Relaxed structures from a DFT study of these cases:
- MoCl5 adsorbed on a full inhibitor layer of butylamine (bound by BuNH2 → C4H10N* + ½ H2; 5.6 per nm²) on bare TiN(100)
- the reaction MoCl5 → MoCl4* + Cl* at a full inhibitor layer of butylamine (bound by BuNH2 → C4H10N* + ½ H2; 5.6 per nm²) on bare TiN(100)
- the reaction [C4H10N]* + MoCl5 → Cl* + [C4H10N]MoCl4 at a full inhibitor layer of butylamine (bound by BuNH2 → C4H10N* + ½ H2; 5.6 per nm²) on bare TiN(100)
- MoCl5 adsorbed on a full inhibitor layer of butylamine (bound by BuNH2 → C4H10N* + ½ H2; 5.6 per nm²), less one molecule per cell, on bare TiN(100)
- the reaction [C4H10N]* + MoCl5 → Cl* + [C4H10N]MoCl4* at a full inhibitor layer of butylamine (bound by BuNH2 → C4H10N* + ½ H2; 5.6 per nm²), less one molecule per cell, on bare TiN(100)

They can include metastable forms and reference structures, such as a clean host or a free molecule. Learned potentials proposed many of the starting structures, and made any amorphous part.

A slab (C36ClH90N89Ti80), relaxed in r2SCAN+rVV10 with the first 80 atoms held:
296
Lattice="13.3585 0 0 0 13.3585 0 0 0 32.5" pbc="T T F"
N 0 0 6
N 6.679 0 6
Ti 4.676 0.668 6
Ti 11.355 0.668 6
N 2.672 1.336 6
N 9.351 1.336 6
Ti 0.668 2.004 6
Ti 7.347 2.004 6
N 5.343 2.672 6
N 12.023 2.672 6
Ti 3.34 3.34 6
Ti 10.019 3.34 6
N 1.336 4.008 6
N 8.015 4.008 6
Ti 6.011 4.676 6
Ti 12.691 4.676 6
N 4.008 5.343 6
N 10.687 5.343 6
Ti 2.004 6.011 6
Ti 8.683 6.011 6
N 0 6.679 6
N 6.679 6.679 6
Ti 4.676 7.347 6
Ti 11.355 7.347 6
N 2.672 8.015 6
N 9.351 8.015 6
Ti 0.668 8.683 6
Ti 7.347 8.683 6
N 5.343 9.351 6
N 12.023 9.351 6
Ti 3.34 10.019 6
Ti 10.019 10.019 6
N 1.336 10.687 6
N 8.015 10.687 6
Ti 6.011 11.355 6
Ti 12.691 11.355 6
N 4.008 12.023 6
N 10.687 12.023 6
Ti 2.004 12.691 6
Ti 8.683 12.691 6
Ti 0 0 8.112
Ti 6.679 0 8.112
N 4.676 0.668 8.112
N 11.355 0.668 8.112
Ti 2.672 1.336 8.112
Ti 9.351 1.336 8.112
N 0.668 2.004 8.112
N 7.347 2.004 8.112
Ti 5.343 2.672 8.112
Ti 12.023 2.672 8.112
N 3.34 3.34 8.112
N 10.019 3.34 8.112
Ti 1.336 4.008 8.112
Ti 8.015 4.008 8.112
N 6.011 4.676 8.112
N 12.691 4.676 8.112
Ti 4.008 5.343 8.112
Ti 10.687 5.343 8.112
N 2.004 6.011 8.112
N 8.683 6.011 8.112
Ti 0 6.679 8.112
Ti 6.679 6.679 8.112
N 4.676 7.347 8.112
N 11.355 7.347 8.112
Ti 2.672 8.015 8.112
Ti 9.351 8.015 8.112
N 0.668 8.683 8.112
N 7.347 8.683 8.112
Ti 5.343 9.351 8.112
Ti 12.023 9.351 8.112
N 3.34 10.019 8.112
N 10.019 10.019 8.112
Ti 1.336 10.687 8.112
Ti 8.015 10.687 8.112
N 6.011 11.355 8.112
N 12.691 11.355 8.112
Ti 4.008 12.023 8.112
Ti 10.687 12.023 8.112
N 2.004 12.691 8.112
N 8.683 12.691 8.112
N 6.669 0 10.249
N 13.356 0.001 10.234
Ti 11.345 0.649 10.224
Ti 4.657 0.673 10.237
N 9.347 1.336 10.232
Ti 0.683 2.002 10.224
Ti 7.335 1.991 10.23
N 5.34 2.674 10.241
Ti 9.996 3.349 10.224
Ti 3.343 3.357 10.238
N 1.334 4.009 10.237
Ti 6.033 4.671 10.241
Ti 12.696 4.689 10.231
N 10.688 5.343 10.239
Ti 2.006 6.012 10.228
Ti 8.69 6.023 10.237
N 0 6.683 10.249
N 6.682 6.679 10.244
Ti 4.678 7.338 10.235
Ti 11.35 7.349 10.232
N 2.676 8.014 10.238
Ti 0.669 8.68 10.233
Ti 7.346 8.682 10.237
N 12.023 9.351 10.237
Ti 3.345 10.014 10.234
Ti 10.019 10.026 10.235
N 1.337 10.681 10.248
N 8.012 10.686 10.237
Ti 6.01 11.361 10.233
Ti 12.693 11.354 10.228
N 4.005 12.022 10.238
N 10.684 12.019 10.244
Ti 1.997 12.679 10.229
Ti 8.676 12.689 10.227
N 2.67 1.338 10.254
N 12.019 2.671 10.274
N 8.014 4.008 10.251
N 4.017 5.343 10.255
N 9.353 8.02 10.253
N 5.345 9.349 10.256
Ti 9.336 1.327 12.214
Ti 5.336 2.671 12.225
Ti 1.334 4.021 12.222
Ti 10.694 5.348 12.226
Ti 6.699 6.677 12.231
Ti 2.674 8.011 12.225
Ti 12.025 9.358 12.22
Ti 8.013 10.696 12.218
Ti 4 12.025 12.22
Ti 13.35 13.353 12.22
N 11.338 0.657 12.299
N 0.66 2.012 12.315
N 7.328 1.987 12.309
N 10.011 3.337 12.3
N 3.344 3.361 12.346
N 12.69 4.677 12.336
N 2.008 6.008 12.295
N 8.694 6.031 12.334
N 11.357 7.351 12.321
N 0.668 8.682 12.34
N 7.351 8.687 12.33
N 3.349 10.014 12.322
N 10.021 10.041 12.344
N 6.009 11.37 12.336
N 12.697 11.351 12.311
N 1.995 12.671 12.306
N 8.678 12.689 12.308
N 4.641 0.679 12.35
Ti 12.015 2.661 12.406
N 6.056 4.656 12.353
N 4.682 7.333 12.356
Ti 2.632 1.333 12.58
Ti 8.034 3.995 12.619
Ti 4.011 5.356 12.591
Ti 0.003 6.681 12.582
Ti 9.359 8.018 12.607
Ti 5.345 9.344 12.593
Ti 1.338 10.681 12.588
Ti 10.691 12.036 12.603
Ti 6.673 13.354 12.598
N 6.74 0.041 14.507
N 2.331 1.27 14.482
N 8.359 3.856 14.506
N 4.094 5.338 14.514
N 0.128 6.621 14.487
N 9.456 8.112 14.518
N 5.387 9.371 14.513
N 1.401 10.659 14.505
N 10.828 12.158 14.51
H 9.288 3.471 14.684
H 0.65 4.624 14.74
H 1.507 1.758 14.824
Cl 11.876 2.481 14.825
H 6.652 0.971 14.909
H 2.054 8.73 14.927
H 9.227 9.022 14.912
H 5.004 10.214 14.933
H 10.835 13.11 14.875
H 4.404 6.174 14.999
H 13.338 7.471 15.023
H 1.174 11.532 14.973
H 7.306 11.472 15.039
H 6.287 7.582 15.086
H 11.35 10.223 15.069
H 3.287 12.875 15.097
H 4.835 3.477 15.185
H 3.097 3.624 15.185
H 10.064 6.228 15.157
C 0.614 5.554 15.331
C 4.011 4.193 15.395
C 1.913 9.691 15.445
C 2.944 0.477 15.522
C 10.047 7.263 15.528
C 6.029 8.561 15.52
C 11.308 11.231 15.509
C 7.196 12.462 15.506
H 6.749 4.634 15.569
H 1.649 5.749 15.651
H 11.102 7.531 15.71
C 7.718 4.159 15.762
H 6.995 8.994 15.829
H 2.912 9.979 15.808
H 12.342 11.473 15.801
H 3.855 0.962 15.91
H 8.196 12.741 15.869
H 12.093 5.002 16.18
H 8.319 4.891 16.321
H 0.022 9.127 16.317
H 1.091 13.063 16.316
H 6.64 2.378 16.363
H 5.293 11.924 16.375
H 8.39 2.249 16.486
C 13.085 5.292 16.539
H 4.254 7.814 16.49
H 9.449 10.816 16.517
C 1.997 0.207 16.685
C 7.544 2.926 16.66
H 8.269 6.953 16.678
C 1.006 9.479 16.653
C 6.252 12.348 16.702
H 0.541 3.336 16.839
C 9.285 7.318 16.847
C 5.161 8.369 16.761
C 10.448 11.192 16.77
C 4.052 4.555 16.872
H 6.023 0 17.063
H 1.648 1.169 17.083
H 5.001 5.056 17.099
H 3.261 5.289 17.077
H 12.962 6.226 17.102
H 9.18 8.369 17.148
H 4.816 9.359 17.091
H 0.824 10.453 17.124
H 10.303 12.221 17.125
H 1.776 7.55 17.216
H 2.917 11.767 17.422
H 2.937 2.847 17.522
C 0.28 4.207 17.451
H 11.222 9.331 17.52
H 7.083 10.521 17.476
H 4.671 2.624 17.578
H 10.118 5.502 17.643
H 6.256 6.713 17.585
C 1.59 8.524 17.685
C 3.875 3.348 17.782
C 6.838 11.526 17.842
C 2.63 12.755 17.805
H 1.209 4.558 17.914
C 5.872 7.684 17.918
C 11.057 10.352 17.883
C 9.946 6.534 17.971
H 2.57 8.898 18
C 7.476 3.267 18.143
H 11.747 3.37 18.071
H 12.049 10.746 18.127
H 7.79 11.973 18.146
H 3.562 13.24 18.114
H 10.942 6.95 18.164
H 6.754 8.271 18.198
H 6.691 4.012 18.314
H 8.417 3.748 18.431
C 12.649 3.786 18.529
H 13.073 7.967 18.629
H 0.768 12.124 18.729
H 6.265 1.594 18.814
H 4.959 10.97 18.782
H 8.001 1.289 18.853
H 4.105 6.882 18.888
C 0.7 8.348 18.908
H 9.208 9.916 18.934
C 7.235 2.05 19.025
C 1.713 12.597 19.01
H 12.351 4.639 19.145
H 8.147 6.092 19.098
C 4.978 7.49 19.134
C 10.202 10.319 19.143
C 5.918 11.422 19.05
H 13.07 3.026 19.191
C 3.867 3.705 19.261
C 9.132 6.537 19.258
H 1.472 0.212 19.444
H 0.548 9.302 19.421
H 3.044 4.386 19.494
H 4.617 8.451 19.51
H 10.068 11.324 19.55
H 5.708 12.411 19.467
H 4.794 4.201 19.556
H 1.138 7.649 19.623
H 8.978 7.555 19.623
H 6.363 10.814 19.841
H 2.173 11.987 19.79
H 3.751 2.817 19.887
H 5.512 6.995 19.948
H 10.657 9.7 19.919
H 9.629 5.97 20.048
H 7.253 2.311 20.085

A slab (C36Cl5H90MoN89Ti80, net moment 2 μB), relaxed in r2SCAN+rVV10 with the first 80 atoms held:
301
Lattice="13.3585 0 0 0 13.3585 0 0 0 30" pbc="T T F"
N 0 0 6
N 6.679 0 6
Ti 4.676 0.668 6
Ti 11.355 0.668 6
N 2.672 1.336 6
N 9.351 1.336 6
Ti 0.668 2.004 6
Ti 7.347 2.004 6
N 5.343 2.672 6
N 12.023 2.672 6
Ti 3.34 3.34 6
Ti 10.019 3.34 6
N 1.336 4.008 6
N 8.015 4.008 6
Ti 6.011 4.676 6
Ti 12.691 4.676 6
N 4.008 5.343 6
N 10.687 5.343 6
Ti 2.004 6.011 6
Ti 8.683 6.011 6
N 0 6.679 6
N 6.679 6.679 6
Ti 4.676 7.347 6
Ti 11.355 7.347 6
N 2.672 8.015 6
N 9.351 8.015 6
Ti 0.668 8.683 6
Ti 7.347 8.683 6
N 5.343 9.351 6
N 12.023 9.351 6
Ti 3.34 10.019 6
Ti 10.019 10.019 6
N 1.336 10.687 6
N 8.015 10.687 6
Ti 6.011 11.355 6
Ti 12.691 11.355 6
N 4.008 12.023 6
N 10.687 12.023 6
Ti 2.004 12.691 6
Ti 8.683 12.691 6
Ti 0 0 8.112
Ti 6.679 0 8.112
N 4.676 0.668 8.112
N 11.355 0.668 8.112
Ti 2.672 1.336 8.112
Ti 9.351 1.336 8.112
N 0.668 2.004 8.112
N 7.347 2.004 8.112
Ti 5.343 2.672 8.112
Ti 12.023 2.672 8.112
N 3.34 3.34 8.112
N 10.019 3.34 8.112
Ti 1.336 4.008 8.112
Ti 8.015 4.008 8.112
N 6.011 4.676 8.112
N 12.691 4.676 8.112
Ti 4.008 5.343 8.112
Ti 10.687 5.343 8.112
N 2.004 6.011 8.112
N 8.683 6.011 8.112
Ti 0 6.679 8.112
Ti 6.679 6.679 8.112
N 4.676 7.347 8.112
N 11.355 7.347 8.112
Ti 2.672 8.015 8.112
Ti 9.351 8.015 8.112
N 0.668 8.683 8.112
N 7.347 8.683 8.112
Ti 5.343 9.351 8.112
Ti 12.023 9.351 8.112
N 3.34 10.019 8.112
N 10.019 10.019 8.112
Ti 1.336 10.687 8.112
Ti 8.015 10.687 8.112
N 6.011 11.355 8.112
N 12.691 11.355 8.112
Ti 4.008 12.023 8.112
Ti 10.687 12.023 8.112
N 2.004 12.691 8.112
N 8.683 12.691 8.112
N 6.683 0.002 10.245
Ti 4.686 0.646 10.237
N 9.353 1.335 10.244
Ti 0.638 1.985 10.241
Ti 7.338 2 10.234
N 5.338 2.671 10.235
Ti 3.337 3.346 10.241
Ti 10.009 3.335 10.23
N 1.33 3.998 10.238
N 8.012 4.007 10.246
Ti 6.015 4.676 10.225
Ti 12.683 4.662 10.23
N 4.004 5.345 10.246
N 10.683 5.341 10.235
Ti 1.994 6.011 10.22
Ti 8.684 6.017 10.218
N 6.682 6.684 10.233
N 13.35 6.669 10.247
Ti 4.676 7.342 10.221
Ti 11.348 7.347 10.229
N 2.675 8.019 10.23
N 9.352 8.02 10.247
Ti 0.661 8.649 10.212
Ti 7.346 8.694 10.237
N 12.027 9.353 10.236
Ti 3.395 10.022 10.225
Ti 10.025 10.018 10.225
N 8.017 10.69 10.241
Ti 6.008 11.373 10.245
Ti 12.663 11.385 10.224
N 4.008 12.023 10.249
Ti 2.015 12.715 10.234
Ti 8.691 12.693 10.234
Ti 11.37 0.663 10.255
N 2.672 1.344 10.272
N 12.013 2.664 10.25
N 5.359 9.356 10.25
N 1.342 10.684 10.253
N 10.686 12.027 10.251
N 0.004 13.354 10.257
Ti 9.342 1.339 12.231
Ti 5.332 2.681 12.217
Ti 1.331 3.997 12.217
Ti 10.67 5.337 12.213
Ti 6.688 6.679 12.215
Ti 2.668 8.022 12.214
Ti 12.043 9.352 12.217
Ti 1.349 10.682 12.232
Ti 8.024 10.699 12.23
N 4.668 0.684 12.328
N 0.679 2.006 12.33
N 7.34 1.994 12.325
N 9.989 3.352 12.343
N 12.668 4.637 12.314
N 6 4.682 12.324
N 1.975 6.011 12.322
N 8.69 6.019 12.279
N 4.691 7.358 12.277
N 0.675 8.691 12.308
N 3.348 9.996 12.333
N 10.033 10.022 12.308
N 12.707 11.328 12.311
N 6.037 11.376 12.336
Ti 3.999 12.027 12.331
N 2.012 12.68 12.302
N 8.685 12.702 12.297
Ti 0.023 13.333 12.348
N 11.34 0.651 12.388
Ti 2.668 1.323 12.414
N 3.337 3.357 12.357
N 11.35 7.343 12.351
N 7.359 8.684 12.357
Ti 4 5.39 12.548
Ti 6.689 0.002 12.617
Ti 12.011 2.673 12.64
Ti 8.004 4.031 12.576
Ti 0.003 6.667 12.566
Ti 9.363 8.013 12.607
Ti 5.357 9.348 12.61
Ti 10.679 11.993 12.64
N 3.957 5.688 14.434
N 6.74 0.073 14.515
N 12.081 2.651 14.531
N 7.854 4.212 14.466
N 13.286 6.614 14.459
N 9.317 7.972 14.52
N 5.406 9.383 14.514
N 10.478 11.716 14.512
H 2.125 8.8 14.61
N 2.646 1.457 14.651
H 4.724 1.433 14.821
H 6.902 4.204 14.821
H 12.341 6.67 14.828
H 1.549 10.481 14.773
H 10.155 10.794 14.799
Cl 3.788 11.967 14.843
Cl 0.274 13.049 14.839
H 12.24 1.715 14.905
H 1.932 2.15 14.886
H 3.132 5.304 14.883
H 8.367 7.882 14.872
H 4.477 9.417 14.929
H 5.464 7.011 14.966
H 6.108 12.793 14.995
H 8.386 1.234 15.085
H 1.874 6.788 15.113
H 13.005 8.996 15.118
H 7.272 10.111 15.126
H 12.128 4.624 15.18
H 9.709 4.842 15.177
H 4.419 3.76 15.28
H 11.18 8.408 15.331
C 1.699 9.534 15.304
H 11.138 0.129 15.374
C 7.365 1.003 15.433
C 3.841 1.752 15.39
H 6.85 1.979 15.417
C 4.867 6.213 15.427
C 12.457 3.638 15.521
C 8.802 4.341 15.548
C 0.885 6.611 15.536
C 6.415 9.554 15.54
H 0.2 3.698 15.59
C 10.261 7.887 15.616
C 10.501 12.639 15.633
H 5.578 5.441 15.756
H 10.544 6.836 15.819
H 6.821 8.57 15.84
H 9.499 13.046 15.795
H 9.13 3.348 15.887
C 0.405 9.046 15.908
C 3.992 3.113 16.044
H 0.927 5.629 16.035
H 2.445 9.748 16.072
Mo 2.372 0.044 16.263
H 3.98 1.025 16.283
H 2.995 3.505 16.274
H 7.961 6.123 16.412
H 3.646 7.689 16.418
C 0.547 7.682 16.563
H 0.057 9.782 16.631
H 5.646 11.281 16.592
C 8.206 5.101 16.725
C 4.151 6.748 16.664
H 9.37 9.505 16.683
H 11.855 11.372 16.711
C 5.917 10.247 16.807
C 7.403 0.502 16.867
C 11.927 3.342 16.915
H 10.838 3.402 16.912
H 3.357 6.041 16.939
C 9.714 8.49 16.902
C 10.991 12.007 16.93
H 7.914 12.891 16.91
H 7.248 4.626 16.96
H 12.974 7.406 17.064
H 4.984 9.765 17.132
H 6.378 0.31 17.205
H 12.183 2.312 17.171
H 5.61 3.909 17.21
H 8.822 7.927 17.199
C 4.859 3.126 17.315
H 1.32 7.714 17.34
H 10.2 11.356 17.326
H 5.412 2.188 17.393
Cl 1.293 1.745 17.477
H 9.111 1.657 17.464
Cl 1.226 11.785 17.513
H 5.903 7.585 17.589
H 7.847 10.714 17.62
H 12.306 0.169 17.65
H 7.581 2.457 17.741
C 8.084 1.486 17.808
H 12.147 5.297 17.805
H 9.96 5.677 17.838
H 11.548 9.16 17.802
H 0.233 4.305 17.868
C 5.061 6.943 17.866
C 6.929 10.211 17.944
H 10.62 0.455 18.046
C 12.502 4.272 17.976
C 9.039 5.109 17.995
C 11.387 13.036 17.981
Cl 3.973 13.098 18.037
H 5.496 5.978 18.144
C 10.696 8.526 18.066
H 9.347 4.085 18.22
H 11.099 7.521 18.24
H 7.215 9.174 18.15
C 4.109 3.362 18.62
H 3.504 4.272 18.564
H 3.881 8.501 18.813
H 3.446 2.532 18.857
H 7.885 6.665 18.987
C 4.325 7.533 19.06
H 6.232 11.921 19.08
C 8.274 5.663 19.189
H 9.637 10.035 19.207
C 6.428 10.86 19.226
H 8.571 0.036 19.344
C 8.09 1.013 19.254
H 12.327 11.61 19.311
H 4.816 3.482 19.445
C 12.16 3.822 19.39
H 7.418 5.025 19.428
H 3.516 6.872 19.382
C 10.058 9.039 19.351
C 11.608 12.43 19.358
H 11.08 3.749 19.537
H 7.07 0.915 19.634
H 12.588 2.835 19.582
H 5.494 10.403 19.56
H 9.25 8.384 19.68
H 10.676 12.04 19.775
H 8.628 1.709 19.901
H 4.994 7.68 19.91
H 7.162 10.757 20.029
H 12.553 4.511 20.14
H 8.906 5.721 20.077
H 12.001 13.172 20.056
H 10.79 9.105 20.157

A slab (C36Cl5H90MoN89Ti80, net moment 2.8 μB), relaxed in r2SCAN+rVV10 with the first 80 atoms held:
301
Lattice="13.3585 0 0 0 13.3585 0 0 0 30" pbc="T T F"
N 0 0 6
N 6.679 0 6
Ti 4.676 0.668 6
Ti 11.355 0.668 6
N 2.672 1.336 6
N 9.351 1.336 6
Ti 0.668 2.004 6
Ti 7.347 2.004 6
N 5.343 2.672 6
N 12.023 2.672 6
Ti 3.34 3.34 6
Ti 10.019 3.34 6
N 1.336 4.008 6
N 8.015 4.008 6
Ti 6.011 4.676 6
Ti 12.691 4.676 6
N 4.008 5.343 6
N 10.687 5.343 6
Ti 2.004 6.011 6
Ti 8.683 6.011 6
N 0 6.679 6
N 6.679 6.679 6
Ti 4.676 7.347 6
Ti 11.355 7.347 6
N 2.672 8.015 6
N 9.351 8.015 6
Ti 0.668 8.683 6
Ti 7.347 8.683 6
N 5.343 9.351 6
N 12.023 9.351 6
Ti 3.34 10.019 6
Ti 10.019 10.019 6
N 1.336 10.687 6
N 8.015 10.687 6
Ti 6.011 11.355 6
Ti 12.691 11.355 6
N 4.008 12.023 6
N 10.687 12.023 6
Ti 2.004 12.691 6
Ti 8.683 12.691 6
Ti 0 0 8.112
Ti 6.679 0 8.112
N 4.676 0.668 8.112
N 11.355 0.668 8.112
Ti 2.672 1.336 8.112
Ti 9.351 1.336 8.112
N 0.668 2.004 8.112
N 7.347 2.004 8.112
Ti 5.343 2.672 8.112
Ti 12.023 2.672 8.112
N 3.34 3.34 8.112
N 10.019 3.34 8.112
Ti 1.336 4.008 8.112
Ti 8.015 4.008 8.112
N 6.011 4.676 8.112
N 12.691 4.676 8.112
Ti 4.008 5.343 8.112
Ti 10.687 5.343 8.112
N 2.004 6.011 8.112
N 8.683 6.011 8.112
Ti 0 6.679 8.112
Ti 6.679 6.679 8.112
N 4.676 7.347 8.112
N 11.355 7.347 8.112
Ti 2.672 8.015 8.112
Ti 9.351 8.015 8.112
N 0.668 8.683 8.112
N 7.347 8.683 8.112
Ti 5.343 9.351 8.112
Ti 12.023 9.351 8.112
N 3.34 10.019 8.112
N 10.019 10.019 8.112
Ti 1.336 10.687 8.112
Ti 8.015 10.687 8.112
N 6.011 11.355 8.112
N 12.691 11.355 8.112
Ti 4.008 12.023 8.112
Ti 10.687 12.023 8.112
N 2.004 12.691 8.112
N 8.683 12.691 8.112
N 6.681 0.004 10.243
Ti 4.676 0.653 10.244
N 9.352 1.335 10.248
Ti 0.65 1.982 10.247
Ti 7.337 1.998 10.239
N 5.339 2.67 10.24
N 12.016 2.663 10.249
Ti 3.339 3.343 10.239
Ti 10.008 3.335 10.234
N 1.331 3.998 10.239
N 8.013 4.005 10.243
Ti 6.016 4.672 10.225
Ti 12.682 4.658 10.232
N 4.004 5.343 10.245
N 10.683 5.339 10.237
Ti 1.995 6.01 10.226
Ti 8.683 6.017 10.221
N 6.68 6.683 10.236
N 13.35 6.667 10.246
Ti 4.671 7.335 10.229
Ti 11.346 7.344 10.229
N 2.676 8.02 10.23
N 9.35 8.019 10.245
Ti 0.661 8.647 10.209
Ti 7.344 8.693 10.24
N 12.025 9.352 10.235
Ti 3.395 10.024 10.226
Ti 10.022 10.019 10.226
N 8.015 10.691 10.243
Ti 6.007 11.378 10.246
Ti 12.661 11.387 10.221
N 4.008 12.026 10.25
N 10.685 12.028 10.249
Ti 2.019 12.724 10.231
Ti 8.692 12.694 10.238
Ti 11.37 0.666 10.255
N 2.673 1.346 10.274
N 5.357 9.354 10.251
N 1.341 10.686 10.254
N 0.004 13.355 10.255
Ti 9.339 1.341 12.235
Ti 5.332 2.676 12.232
Ti 1.33 3.999 12.218
Ti 10.668 5.334 12.214
Ti 6.691 6.677 12.219
Ti 2.662 8.023 12.214
Ti 12.04 9.351 12.212
Ti 1.345 10.675 12.229
Ti 8.026 10.699 12.232
N 4.664 0.689 12.335
N 0.686 2.002 12.331
N 7.343 1.997 12.32
N 3.329 3.364 12.338
N 9.987 3.35 12.346
N 12.668 4.631 12.315
N 6.013 4.676 12.297
N 1.976 6.013 12.326
N 8.692 6.019 12.281
N 4.678 7.342 12.303
N 0.67 8.689 12.293
N 3.348 9.999 12.321
N 10.033 10.021 12.3
N 12.701 11.322 12.29
N 6.036 11.381 12.323
Ti 3.994 12.037 12.343
N 2.015 12.691 12.296
N 8.686 12.702 12.308
Ti 0.024 13.33 12.349
N 11.341 0.65 12.385
N 11.347 7.342 12.351
N 7.357 8.684 12.358
Ti 2.673 1.337 12.551
Ti 7.996 4.034 12.585
Ti 4.009 5.385 12.591
Ti 0.003 6.661 12.572
Ti 9.365 8.013 12.618
Ti 5.354 9.357 12.606
Ti 6.692 13.357 12.642
Ti 12.012 2.667 12.66
Ti 10.682 11.991 12.663
N 6.764 0.1 14.521
N 12.102 2.619 14.544
H 4.335 2.965 14.517
N 7.806 4.236 14.466
N 4.11 5.563 14.474
N 13.283 6.601 14.459
N 9.321 8 14.529
H 2.125 8.704 14.486
N 5.415 9.45 14.5
N 10.518 11.655 14.527
H 1.638 10.43 14.592
N 2.704 1.569 14.678
H 1.886 2.166 14.838
H 6.853 4.235 14.818
H 12.336 6.689 14.819
H 10.256 10.698 14.758
Cl 3.812 12.037 14.795
Cl 0.21 12.945 14.77
H 12.178 1.677 14.931
H 5.336 7.195 14.85
H 8.363 7.977 14.873
H 4.489 9.555 14.91
H 3.529 4.909 14.992
H 13.022 8.996 14.984
H 6.024 12.958 15.014
H 8.538 1.065 15.077
H 12.409 4.588 15.115
H 1.877 6.695 15.135
C 1.734 9.488 15.148
H 7.279 10.216 15.084
H 9.662 4.871 15.17
H 7.091 2.022 15.3
C 3.878 2.267 15.251
C 7.484 1 15.404
C 4.921 6.338 15.393
H 11.178 8.408 15.382
H 10.845 0.13 15.464
H 4.635 1.515 15.483
C 12.563 3.586 15.521
C 8.763 4.357 15.544
C 6.429 9.66 15.516
C 0.87 6.609 15.551
C 10.246 7.894 15.643
H 0.296 3.474 15.666
H 5.773 5.744 15.744
C 10.461 12.494 15.714
H 10.511 6.838 15.839
H 6.841 8.685 15.834
C 0.423 9.079 15.772
H 9.102 3.362 15.865
H 2.482 9.696 15.914
H 9.41 12.625 15.997
H 0.848 5.657 16.103
Mo 2.214 13.281 16.24
H 2.883 3.904 16.281
H 3.568 7.726 16.344
H 7.931 6.127 16.435
C 3.526 3.041 16.516
C 0.548 7.753 16.508
H 0.1 9.868 16.451
H 5.672 11.416 16.532
C 4.147 6.837 16.614
C 8.174 5.101 16.736
H 9.372 9.523 16.715
H 12.285 11.906 16.719
H 10.857 3.711 16.816
C 5.926 10.382 16.765
C 7.4 0.597 16.867
C 11.909 3.442 16.888
H 5.246 4.296 16.894
H 3.414 6.076 16.909
C 9.682 8.494 16.924
C 11.213 11.941 16.92
H 7.218 4.623 16.981
H 12.969 7.519 17.021
H 7.824 12.956 17.013
H 6.341 0.514 17.13
H 2.898 2.408 17.137
H 4.983 9.92 17.086
H 10.89 10.91 17.091
H 11.95 2.39 17.178
H 8.764 7.956 17.188
H 1.316 7.828 17.285
H 5.418 2.62 17.395
C 4.719 3.46 17.358
H 5.836 7.823 17.514
Cl 0.799 1.276 17.554
H 9.15 1.626 17.602
H 7.687 2.594 17.572
H 7.85 10.851 17.604
Cl 1.67 11.42 17.635
Cl 4.039 0.183 17.757
C 8.071 1.594 17.799
H 12.39 5.345 17.794
H 9.963 5.643 17.813
C 5.033 7.144 17.813
H 0.323 4.153 17.868
H 11.542 9.033 17.868
C 6.92 10.359 17.918
H 11.145 0.463 17.954
C 12.596 4.279 17.962
C 9.027 5.106 17.995
H 5.524 6.221 18.138
C 10.631 8.478 18.116
H 9.309 4.079 18.236
H 7.197 9.325 18.152
C 10.952 12.766 18.176
H 10.947 7.45 18.325
H 9.89 12.694 18.44
H 3.765 8.683 18.681
C 4.3 3.816 18.779
H 3.566 4.626 18.786
H 7.925 6.713 18.962
C 4.25 7.746 18.971
H 6.132 12.08 18.975
H 12.875 12.52 19.13
C 8.293 5.709 19.185
H 9.702 10.119 19.188
C 6.381 11.037 19.169
C 7.812 1.292 19.269
H 3.843 2.947 19.256
H 3.467 7.061 19.307
C 12.182 3.88 19.373
H 5.15 4.131 19.388
C 9.996 9.082 19.363
C 11.822 12.347 19.353
H 8.18 0.3 19.542
H 6.74 1.314 19.482
H 11.103 3.975 19.518
H 7.428 5.097 19.452
H 5.464 10.55 19.51
H 12.455 2.84 19.562
H 11.701 11.284 19.576
H 9.102 8.53 19.658
H 4.895 7.956 19.826
H 8.304 2.019 19.919
H 7.108 11 19.983
H 12.675 4.499 20.125
H 8.939 5.775 20.062
H 10.69 9.07 20.205
H 11.563 12.909 20.253
